Relaxed structures from a DFT study of a vacancy of Ga in InGaAs2 (P-4m2)

They can include metastable forms and reference structures, such as a clean host or a free molecule. Learned potentials proposed many of the starting structures, and made any amorphous part.

A periodic cell (As128Ga63In64, charge -1), relaxed in r2SCAN:
255
Lattice="-16.6121 0 11.8449 16.6121 0 11.8449 0 16.6121 -11.8449" pbc="T T T"
As -0.003 14.538 -10.248
Ga -2.081 14.535 -8.882
In -0.005 12.459 -5.929
As -4.162 10.358 -4.357
As -0.005 6.229 -4.334
As -0.002 10.383 -4.329
As 4.157 10.379 -4.317
As -8.307 14.538 -4.323
As -4.153 14.538 -4.323
As 0 14.536 -4.326
As 4.153 14.535 -4.326
As 8.305 14.533 -4.323
Ga 2.069 6.229 -2.965
Ga -2.092 10.374 -2.984
Ga 2.073 10.383 -2.963
Ga -10.381 14.537 -2.962
Ga -6.23 14.54 -2.958
Ga -2.078 14.536 -2.962
Ga 2.076 14.535 -2.964
Ga 6.231 14.534 -2.962
Ga 10.382 14.531 -2.958
Ga 6.237 10.379 -2.947
As -2.088 8.297 -1.621
As 2.071 8.306 -1.601
As -6.23 12.455 -1.607
As -2.083 12.451 -1.61
As 2.074 12.46 -1.599
As 6.23 12.462 -1.595
As -10.382 16.609 -1.595
As -2.078 16.609 -1.595
In -0.015 4.156 -0.012
In 4.151 4.153 0.003
In -4.162 8.304 -0.016
In -0.015 8.303 -0.012
In 4.151 8.305 0.003
In -8.304 12.456 -0.005
In -4.156 12.456 -0.005
In -0.008 12.456 -0.006
In 4.152 12.457 0.001
In 8.305 12.451 0.011
In 12.459 12.451 0.011
In 8.31 8.268 0.076
As -4.156 2.083 1.592
As -0.008 2.08 1.593
As 4.15 2.076 1.6
As -8.302 6.229 1.59
As -4.158 6.229 1.59
As -0.012 6.229 1.593
As 4.133 6.229 1.597
As -12.452 10.378 1.593
As -8.304 10.375 1.592
As -4.156 10.375 1.592
As -0.008 10.378 1.593
As 4.15 10.383 1.601
As 8.321 10.394 1.615
As 12.443 10.394 1.615
As -12.457 14.533 1.597
As -8.305 14.529 1.597
As -4.154 14.528 1.596
As -0.003 14.532 1.597
As 4.155 14.538 1.597
As 8.307 14.542 1.596
As 12.458 14.542 1.596
As 8.347 6.23 1.698
Ga 6.236 6.23 2.939
Ga -6.23 2.086 2.96
Ga -2.083 2.079 2.959
Ga 2.072 2.08 2.956
Ga -10.373 6.229 2.961
Ga -6.23 6.229 2.961
Ga -2.086 6.229 2.961
Ga 2.063 6.229 2.963
Ga -10.377 10.379 2.959
Ga -6.23 10.372 2.961
Ga -2.083 10.379 2.959
Ga 2.072 10.379 2.956
Ga 6.239 10.372 2.958
Ga -14.536 14.535 2.958
Ga -10.378 14.536 2.964
Ga -6.23 14.521 2.965
Ga -2.081 14.536 2.963
Ga 2.076 14.535 2.959
Ga 6.234 14.535 2.964
Ga 10.382 14.55 2.965
Ga 10.382 10.349 3.053
As 10.382 8.144 4.086
As -2.08 0.004 4.324
As 2.074 0.002 4.322
As -6.23 4.158 4.329
As -2.081 4.155 4.327
As 2.077 4.153 4.326
As 6.245 4.157 4.324
As -10.379 8.304 4.327
As -6.23 8.3 4.329
As -2.081 8.303 4.327
As 2.077 8.306 4.326
As 6.244 8.303 4.324
As -6.23 12.442 4.325
As -14.534 12.456 4.322
As -10.38 12.454 4.325
As -2.08 12.454 4.325
As 2.074 12.456 4.322
As 6.232 12.458 4.321
As 10.382 12.488 4.325
As 14.532 12.458 4.321
As -6.23 16.583 4.325
In 8.428 4.15 5.817
In 8.427 8.309 5.817
In 12.337 8.308 5.817
In -8.304 0.006 5.928
In -4.156 0.006 5.928
In -0.003 0.003 5.923
In 4.157 -0.001 5.916
In -12.459 4.154 5.926
In -8.305 4.157 5.935
In -4.155 4.157 5.935
In -0.001 4.154 5.926
In 4.171 4.151 5.913
In -12.459 8.305 5.926
In -8.305 8.301 5.935
In -4.155 8.301 5.935
In -0.001 8.304 5.926
In 4.17 8.308 5.914
In 16.594 8.308 5.914
In -12.457 12.455 5.924
In -8.304 12.452 5.928
In -4.156 12.452 5.929
In -0.003 12.455 5.924
In 4.157 12.459 5.916
In 8.312 12.458 5.924
In 12.453 12.458 5.924
As 8.325 6.229 7.449
As 12.44 6.229 7.449
As -12.455 2.08 7.528
As -8.301 2.08 7.533
As -4.158 2.08 7.533
As -0.004 2.08 7.528
As 4.154 2.076 7.516
As 8.315 2.101 7.488
As 12.45 2.1 7.488
As -12.456 6.229 7.529
As -8.3 6.229 7.54
As -4.159 6.229 7.54
As -0.004 6.229 7.529
As 4.157 6.229 7.511
As -8.302 10.378 7.533
As -4.159 10.378 7.533
As -0.005 10.379 7.528
As 4.154 10.383 7.516
As 8.314 10.358 7.488
As -4.153 14.532 7.522
As 0 14.535 7.519
As 4.153 14.536 7.519
Ga 6.262 6.229 8.837
Ga 10.382 6.23 8.832
Ga 14.503 6.229 8.837
Ga -10.375 2.08 8.898
Ga -6.23 2.089 8.912
Ga -2.084 2.08 8.897
Ga 2.08 2.075 8.881
Ga 6.245 2.085 8.861
Ga 10.382 2.075 8.86
Ga -10.378 6.229 8.904
Ga -6.23 6.229 8.927
Ga -2.082 6.229 8.904
Ga 2.083 6.229 8.88
Ga -6.23 10.369 8.912
Ga -2.085 10.378 8.898
Ga 2.079 10.383 8.882
Ga 6.245 10.374 8.861
Ga 10.382 10.383 8.86
Ga -2.078 14.534 8.883
Ga 2.076 14.535 8.881
As 2.078 -0.001 10.246
As 6.235 0.008 10.234
As 10.382 0.003 10.238
As -14.54 4.153 10.244
As 2.081 4.153 10.244
As 6.24 4.161 10.224
As 10.382 4.158 10.221
As 14.525 4.161 10.224
As 2.081 8.306 10.244
As 6.24 8.297 10.224
As 10.382 8.3 10.221
As 2.078 12.46 10.246
As 6.235 12.451 10.235
As -6.23 -0.001 10.254
As -10.37 4.156 10.269
As -6.23 4.155 10.29
As -2.088 4.156 10.269
As -10.371 8.303 10.269
As -6.23 8.304 10.29
As -2.089 8.303 10.269
As -6.23 12.459 10.254
As -2.078 12.461 10.25
In -12.46 0.002 11.846
In 0.001 0.001 11.846
In 4.161 0.002 11.838
In 8.308 0.002 11.84
In 12.456 0.002 11.839
In 16.604 0.002 11.839
In 0.002 4.153 11.848
In 4.167 4.155 11.833
In 8.315 4.155 11.828
In 12.45 4.155 11.828
In 0.002 8.305 11.848
In 4.167 8.303 11.833
In 8.314 8.304 11.829
In 0 12.457 11.846
In 4.16 12.457 11.839
In -8.307 0.008 11.856
In -4.153 0.008 11.856
In -8.301 4.191 11.922
In -4.158 4.19 11.92
In -4.159 8.269 11.92
As 0.003 2.075 13.445
As 4.161 2.08 13.438
As 8.309 2.083 13.437
As 0.02 6.229 13.442
As 4.165 6.229 13.438
As 0.002 10.383 13.445
As -8.291 2.065 13.46
As -4.168 2.064 13.46
As -4.191 6.229 13.541
Ga -10.373 2.088 14.802
Ga -2.086 2.087 14.802
Ga 2.081 2.08 14.8
Ga 6.236 2.08 14.804
Ga -2.083 6.229 14.785
Ga 2.09 6.229 14.807
Ga -2.087 10.372 14.802
Ga 2.081 10.379 14.801
Ga -6.229 2.11 14.899
As -6.229 4.316 15.931
As -10.38 0.001 16.166
As -2.08 0.001 16.166
As 2.079 0.002 16.167
As 6.232 0.004 16.169
As 10.382 0.016 16.17
As -2.092 4.156 16.169
As 2.076 4.153 16.171
As 6.233 4.155 16.172
As -2.092 8.302 16.169
As 2.076 8.306 16.171
In -4.275 4.149 17.662
In -8.3 0 17.769
In -4.159 0 17.769
In -0.005 -0.001 17.761
In 4.156 0.003 17.768
In -0.018 4.15 17.758
As -0.001 2.076 19.361
Ga -2.092 2.084 20.706
Ga 2.073 2.075 20.726
As -2.083 0.007 22.079
As 2.074 -0.001 22.091

A periodic cell (As128Ga63In64, charge -1), relaxed in r2SCAN:
255
Lattice="-16.6121 0 11.8449 16.6121 0 11.8449 0 16.6121 -11.8449" pbc="T T T"
As -0.004 14.533 -10.245
In -0.009 12.455 -5.93
As -0.011 6.226 -4.333
As -4.165 10.358 -4.346
As -0.008 10.378 -4.331
As 4.151 10.382 -4.323
As -8.307 14.54 -4.32
As -4.154 14.534 -4.324
As -0.001 14.532 -4.329
As 4.153 14.537 -4.329
As 8.306 14.536 -4.323
Ga 2.068 6.228 -2.964
Ga -2.093 10.375 -2.978
Ga 2.07 10.382 -2.966
Ga 6.232 10.38 -2.955
Ga -10.381 14.542 -2.957
Ga -6.229 14.543 -2.956
Ga -2.078 14.535 -2.963
Ga 2.076 14.535 -2.967
Ga 6.231 14.534 -2.963
Ga 10.382 14.526 -2.956
As -2.087 8.296 -1.616
As 2.072 8.305 -1.602
As -6.23 12.462 -1.599
As -2.082 12.453 -1.608
As 2.074 12.459 -1.601
As 6.23 12.461 -1.598
As -2.077 16.608 -1.599
As 10.382 16.607 -1.599
In -0.008 4.154 -0.006
In 4.163 4.16 0.005
In -4.161 8.305 -0.01
In -0.011 8.303 -0.009
In 4.156 8.303 0.002
In 8.303 12.441 0.012
In 12.452 12.433 0.016
In -12.456 12.461 0
In -8.305 12.465 0
In -4.154 12.461 -0.001
In -0.006 12.458 -0.006
In 4.153 12.455 -0.001
In 8.306 16.608 -0.001
In 12.457 16.605 0
In 16.608 16.609 0
In 8.291 8.226 0.076
As -4.155 2.077 1.595
As -0.003 2.078 1.596
As 4.16 2.081 1.602
As -8.305 6.229 1.594
As -4.155 6.228 1.594
As -0.003 6.229 1.596
As 4.154 6.233 1.603
As -12.457 10.379 1.596
As -8.305 10.38 1.595
As -4.155 10.378 1.595
As -0.006 10.379 1.594
As 4.153 10.382 1.599
As 8.316 10.377 1.603
As 12.432 10.37 1.612
As -12.456 14.537 1.6
As -8.303 14.539 1.598
As -4.152 14.534 1.597
As -0.002 14.534 1.597
As 4.155 14.536 1.597
As 8.304 14.535 1.597
As 12.455 14.53 1.598
As 8.432 6.24 1.736
Ga 6.286 6.241 2.922
Ga -6.23 2.081 2.962
Ga -2.08 2.075 2.961
Ga 2.081 2.079 2.956
Ga -10.38 6.228 2.964
Ga -6.23 6.229 2.965
Ga -2.08 6.229 2.964
Ga 2.079 6.232 2.963
Ga -10.38 10.382 2.961
Ga -6.23 10.376 2.962
Ga -2.08 10.381 2.961
Ga 2.076 10.381 2.955
Ga 6.246 10.371 2.957
Ga 14.509 10.362 2.958
Ga -14.536 14.535 2.959
Ga -10.376 14.541 2.964
Ga -6.226 14.526 2.966
Ga -2.08 14.537 2.964
Ga 2.076 14.535 2.959
Ga 6.233 14.533 2.965
Ga 10.379 14.543 2.966
Ga 14.528 14.528 2.964
Ga 10.367 10.334 3.056
As 10.372 8.128 4.094
As -2.08 -0.001 4.324
As 2.078 0.002 4.321
As -6.23 4.156 4.328
As -2.075 4.153 4.326
As 2.089 4.154 4.324
As 6.266 4.168 4.318
As -10.384 8.304 4.326
As -6.23 8.302 4.328
As -2.077 8.305 4.327
As 2.085 8.308 4.325
As 6.259 8.304 4.325
As -6.229 12.447 4.325
As -14.538 12.455 4.321
As -10.38 12.458 4.324
As -2.079 12.455 4.326
As 2.075 12.457 4.324
As 6.232 12.457 4.323
As 10.377 12.479 4.323
As 14.526 12.45 4.321
As -6.225 16.591 4.323
In 8.444 4.15 5.835
In 8.441 8.334 5.84
In 12.322 8.307 5.834
In -8.304 0.005 5.929
In -4.156 0.001 5.927
In 0 -0.001 5.919
In 4.162 0.002 5.914
In -12.465 4.151 5.926
In -8.306 4.157 5.936
In -4.152 4.155 5.935
In 0.008 4.152 5.925
In 4.188 4.156 5.911
In -12.468 8.305 5.925
In -8.308 8.302 5.935
In -4.154 8.3 5.936
In 0.005 8.306 5.926
In 4.182 8.31 5.914
In 16.576 8.301 5.911
In -12.46 12.458 5.919
In -8.304 12.456 5.927
In -4.155 12.452 5.929
In -0.002 12.455 5.925
In 4.158 12.46 5.919
In 8.311 12.46 5.927
In 12.447 12.452 5.924
In -4.159 16.61 5.927
In -0.006 16.61 5.919
As -12.455 2.078 7.528
As -8.3 2.08 7.531
As -4.157 2.076 7.529
As 0.002 2.075 7.521
As 4.16 2.079 7.514
As 8.317 2.099 7.499
As 12.457 2.086 7.509
As -12.462 6.228 7.524
As -8.301 6.23 7.536
As -4.158 6.228 7.536
As 0.002 6.229 7.524
As 4.163 6.231 7.512
As 8.325 6.236 7.457
As 12.44 6.221 7.456
As -8.303 10.381 7.529
As -4.16 10.377 7.532
As -0.005 10.379 7.528
As 4.154 10.383 7.52
As 8.307 10.371 7.509
As -4.152 14.53 7.525
As -0.001 14.533 7.522
As 4.153 14.536 7.522
Ga 6.264 6.232 8.847
Ga 10.382 6.229 8.842
Ga 14.501 6.225 8.846
Ga -14.537 2.074 8.884
Ga -10.373 2.084 8.897
Ga -6.227 2.095 8.912
Ga -2.079 2.077 8.889
Ga 2.083 2.075 8.878
Ga 6.246 2.082 8.867
Ga 10.384 2.067 8.872
Ga -10.381 6.23 8.9
Ga -6.23 6.228 8.93
Ga -2.079 6.227 8.9
Ga 2.084 6.229 8.881
Ga -6.233 10.362 8.913
Ga -2.087 10.373 8.898
Ga 2.077 10.383 8.884
Ga 6.238 10.383 8.875
Ga 10.381 10.39 8.872
Ga -2.079 14.528 8.888
Ga 2.076 14.535 8.884
As 2.079 -0.002 10.243
As 6.234 0.005 10.237
As -14.535 4.153 10.246
As 2.081 4.152 10.242
As 6.24 4.161 10.229
As 10.383 4.155 10.229
As 14.528 4.156 10.231
As 2.075 8.304 10.246
As 6.236 8.301 10.232
As 10.382 8.302 10.229
As 2.075 12.459 10.249
As 6.231 12.459 10.245
As -2.079 16.61 10.244
As -10.377 0.003 10.253
As -6.227 0.003 10.253
As -2.085 4.148 10.253
As -10.363 4.158 10.264
As -6.224 4.153 10.289
As -10.375 8.309 10.254
As -6.236 8.303 10.29
As -2.097 8.299 10.264
As -6.232 12.454 10.253
As -2.082 12.454 10.253
In -12.455 0.006 11.849
In 0 0.002 11.844
In 4.159 -0.001 11.839
In -0.004 4.154 11.846
In 4.164 4.154 11.836
In 8.313 4.153 11.835
In 12.452 4.151 11.835
In -0.011 8.297 11.85
In 4.16 8.303 11.839
In 8.312 8.307 11.835
In -0.004 12.451 11.849
In -8.3 0.024 11.86
In -4.151 0.016 11.856
In -8.297 4.236 11.929
In -4.138 4.231 11.921
In -4.162 8.221 11.929
As -4.164 2.08 13.447
As -0.001 2.075 13.444
As 4.158 2.078 13.439
As 8.307 2.079 13.44
As -0.002 6.224 13.448
As 4.156 6.228 13.441
As -0.008 10.376 13.447
As -8.28 2.087 13.456
As -4.28 6.216 13.581
Ga -10.357 2.095 14.802
Ga -2.093 2.086 14.802
Ga 2.076 2.076 14.8
Ga 6.233 2.076 14.805
Ga -2.134 6.216 14.766
Ga 2.074 6.225 14.807
Ga 2.072 10.378 14.801
Ga -6.215 2.123 14.9
As -6.22 4.329 15.938
As -10.374 0.007 16.166
As -2.08 0 16.168
As 2.077 0 16.168
As 6.231 0.002 16.17
As 10.381 0.011 16.17
As 2.067 4.149 16.17
As -2.108 4.153 16.17
As 6.229 4.152 16.171
As -2.114 8.289 16.162
As 2.063 8.303 16.169
In -4.29 4.123 17.684
In -8.295 0.005 17.768
In 4.155 0.002 17.77
In -0.03 4.147 17.759
As -0.001 2.074 19.365
Ga -2.086 2.074 20.72
As 2.077 -0.001 22.094

A periodic cell (As128Ga63In64, charge -1), relaxed in HSE06:
255
Lattice="-16.6389 0 11.8529 16.6389 0 11.8529 0 16.6389 -11.8529" pbc="T T T"
As -0.003 14.563 -10.259
Ga -2.083 14.558 -8.886
In -0.004 12.479 -5.931
In 4.162 12.477 -5.925
As -4.171 10.37 -4.368
As -0.004 6.239 -4.338
As -0.001 10.4 -4.333
As 4.161 10.397 -4.325
As -8.321 14.56 -4.329
As -4.159 14.56 -4.329
As 0 14.558 -4.332
As 4.159 14.559 -4.332
As 8.318 14.557 -4.329
Ga 2.072 6.239 -2.966
Ga -2.099 10.388 -2.987
Ga 2.075 10.4 -2.963
Ga 6.242 10.4 -2.952
Ga -10.398 14.558 -2.962
Ga -6.24 14.561 -2.959
Ga -2.081 14.558 -2.962
Ga 2.079 14.559 -2.965
Ga 6.24 14.56 -2.962
Ga 10.399 14.557 -2.959
As -2.091 8.31 -1.616
As 2.074 8.319 -1.596
As -6.24 12.473 -1.603
As -2.087 12.469 -1.607
As 2.077 12.48 -1.594
As 6.239 12.483 -1.59
As -10.4 16.634 -1.59
As -6.24 16.636 -1.585
As -2.08 16.634 -1.59
In -0.016 4.162 -0.012
In 4.152 4.157 0.005
In -4.169 8.316 -0.017
In -0.016 8.316 -0.012
In 4.152 8.322 0.005
In 8.326 8.34 0.05
In -12.47 12.475 -0.006
In -8.317 12.473 -0.005
In -4.163 12.473 -0.005
In -0.01 12.475 -0.006
In 4.157 12.479 0.003
In 8.317 12.48 0.012
In 12.481 12.479 0.012
As -4.163 2.088 1.59
As -0.009 2.084 1.59
As 4.153 2.077 1.598
As -8.314 6.239 1.587
As -4.166 6.239 1.587
As -0.017 6.239 1.59
As 4.127 6.239 1.594
As 8.235 6.24 1.607
As -12.471 10.394 1.59
As -8.317 10.39 1.589
As -4.163 10.39 1.589
As -0.009 10.394 1.59
As 4.153 10.401 1.598
As 8.334 10.426 1.624
As 12.464 10.426 1.624
As -8.319 14.547 1.595
As -4.161 14.547 1.595
As -12.476 14.555 1.594
As -0.003 14.554 1.594
As 4.162 14.563 1.594
As 8.32 14.57 1.595
As 12.478 14.57 1.595
Ga -6.24 2.089 2.963
Ga -2.087 2.083 2.962
Ga 2.072 2.083 2.961
Ga 6.241 2.09 2.961
Ga -10.387 6.239 2.963
Ga -6.24 6.239 2.962
Ga -2.093 6.239 2.963
Ga 2.056 6.239 2.968
Ga 6.195 6.239 2.987
Ga -14.551 10.395 2.961
Ga -10.393 10.395 2.962
Ga -6.24 10.389 2.963
Ga -2.087 10.395 2.962
Ga 2.072 10.395 2.961
Ga 6.241 10.389 2.962
Ga -6.24 14.545 2.968
Ga -14.559 14.559 2.961
Ga -10.396 14.559 2.967
Ga -2.084 14.559 2.967
Ga 2.079 14.559 2.961
Ga 6.242 14.558 2.967
Ga 10.399 14.573 2.968
Ga 10.398 10.362 3.067
As 10.398 8.14 4.078
As -2.083 0.004 4.333
As 2.078 0.001 4.33
As -6.24 4.165 4.337
As -2.085 4.161 4.336
As 2.078 4.16 4.336
As 6.253 4.156 4.345
As -10.395 8.317 4.336
As -6.24 8.313 4.337
As -2.085 8.317 4.336
As 2.077 8.319 4.336
As 6.253 8.323 4.345
As -14.557 12.477 4.33
As -10.397 12.474 4.333
As -6.24 12.464 4.334
As -2.083 12.474 4.333
As 2.077 12.477 4.33
As 6.242 12.478 4.331
As 10.399 12.508 4.336
As 14.556 12.478 4.331
As -6.24 16.61 4.335
In 8.453 4.162 5.817
In 8.452 8.317 5.817
In 12.345 8.317 5.817
In -8.318 0.003 5.932
In -4.162 0.003 5.932
In -0.002 0.001 5.928
In 4.163 0 5.922
In 8.325 0.003 5.931
In -12.477 4.161 5.932
In -8.318 4.162 5.937
In -4.162 4.162 5.937
In -0.002 4.161 5.931
In 4.172 4.156 5.923
In -12.477 8.318 5.931
In -8.318 8.316 5.937
In -4.162 8.316 5.937
In -0.003 8.318 5.931
In 4.172 8.322 5.923
In 16.626 8.322 5.923
In -8.318 12.476 5.932
In -4.162 12.476 5.932
In -0.003 12.477 5.928
In 4.163 12.479 5.922
In 8.325 12.476 5.931
In 12.473 12.476 5.93
As -12.477 2.081 7.528
As -8.317 2.081 7.532
As -4.163 2.081 7.532
As -0.002 2.081 7.528
As 4.16 2.078 7.52
As 8.33 2.109 7.485
As 12.468 2.109 7.486
As -12.475 6.239 7.532
As -8.315 6.239 7.538
As -4.165 6.239 7.538
As -0.004 6.239 7.531
As 4.163 6.239 7.515
As 8.339 6.239 7.451
As 12.459 6.239 7.451
As -8.317 10.397 7.532
As -4.163 10.397 7.532
As -0.002 10.397 7.528
As 4.16 10.4 7.52
As 8.329 10.37 7.486
As -4.159 14.557 7.524
As 0 14.559 7.521
As 4.159 14.558 7.521
Ga 6.274 6.239 8.843
Ga 10.399 6.239 8.839
Ga 14.524 6.239 8.843
Ga -10.396 2.079 8.901
Ga -6.24 2.082 8.91
Ga -2.083 2.078 8.9
Ga 2.084 2.078 8.89
Ga 6.258 2.091 8.866
Ga 10.399 2.08 8.865
Ga -10.394 6.239 8.908
Ga -6.24 6.239 8.922
Ga -2.085 6.239 8.908
Ga 2.087 6.239 8.887
Ga -6.24 10.396 8.91
Ga -2.083 10.4 8.901
Ga 2.084 10.401 8.89
Ga 6.258 10.388 8.866
Ga 10.399 10.399 8.865
Ga -2.082 14.56 8.89
Ga 2.08 14.559 8.888
As 6.246 0.01 10.246
As 6.25 4.168 10.237
As 10.399 4.165 10.233
As 14.548 4.168 10.237
As 6.251 8.31 10.237
As 10.399 8.314 10.233
As 6.246 12.469 10.246
As 2.082 -0.002 10.259
As 10.399 0.005 10.25
As -14.564 4.159 10.257
As -10.395 4.16 10.277
As -6.24 4.157 10.289
As -2.084 4.159 10.277
As 2.085 4.159 10.257
As -10.395 8.319 10.277
As -6.24 8.322 10.289
As -2.085 8.319 10.277
As 2.085 8.319 10.257
As -6.24 12.482 10.268
As -2.08 12.483 10.263
As 2.082 12.48 10.259
In 4.168 0.003 11.847
In 8.321 0.005 11.848
In 12.477 0.005 11.848
In 16.63 0.003 11.847
In 4.175 4.162 11.841
In 8.328 4.162 11.836
In 12.47 4.162 11.836
In 4.176 8.316 11.84
In 8.328 8.316 11.836
In -12.481 0 11.855
In -8.322 -0.001 11.865
In -4.158 -0.001 11.864
In 0.002 -0.001 11.855
In -8.313 4.139 11.903
In -4.166 4.137 11.901
In 0.007 4.157 11.858
In -4.167 8.341 11.901
In 0.007 8.322 11.858
In 0.002 12.479 11.855
As 4.168 2.084 13.443
As 8.322 2.088 13.442
As 0.033 6.239 13.447
As 4.177 6.239 13.442
As -8.305 2.053 13.477
As -4.175 2.052 13.477
As 0.006 2.077 13.451
As -4.071 6.239 13.455
As 0.006 10.402 13.451
Ga -2.082 2.09 14.814
Ga 2.087 2.083 14.814
Ga 6.246 2.083 14.815
Ga -2.034 6.239 14.84
Ga 2.104 6.239 14.82
Ga -2.081 10.389 14.814
Ga -6.24 2.116 14.92
As -6.24 4.34 15.929
As -10.397 0.001 16.184
As -2.083 0.001 16.184
As 2.082 0.001 16.184
As 6.242 0.004 16.186
As 10.399 0.015 16.187
As -2.094 4.155 16.198
As 2.082 4.16 16.189
As 6.244 4.161 16.189
As -2.094 8.323 16.198
As 2.081 8.319 16.189
In -4.293 4.162 17.67
In -4.166 0.002 17.783
In -0.004 0 17.775
In 4.161 0.001 17.781
In -0.013 4.156 17.776
As -0.001 2.078 19.373
Ga -2.099 2.091 20.719
Ga 2.075 2.078 20.743
As -2.087 0.01 22.099
As 2.077 -0.002 22.112
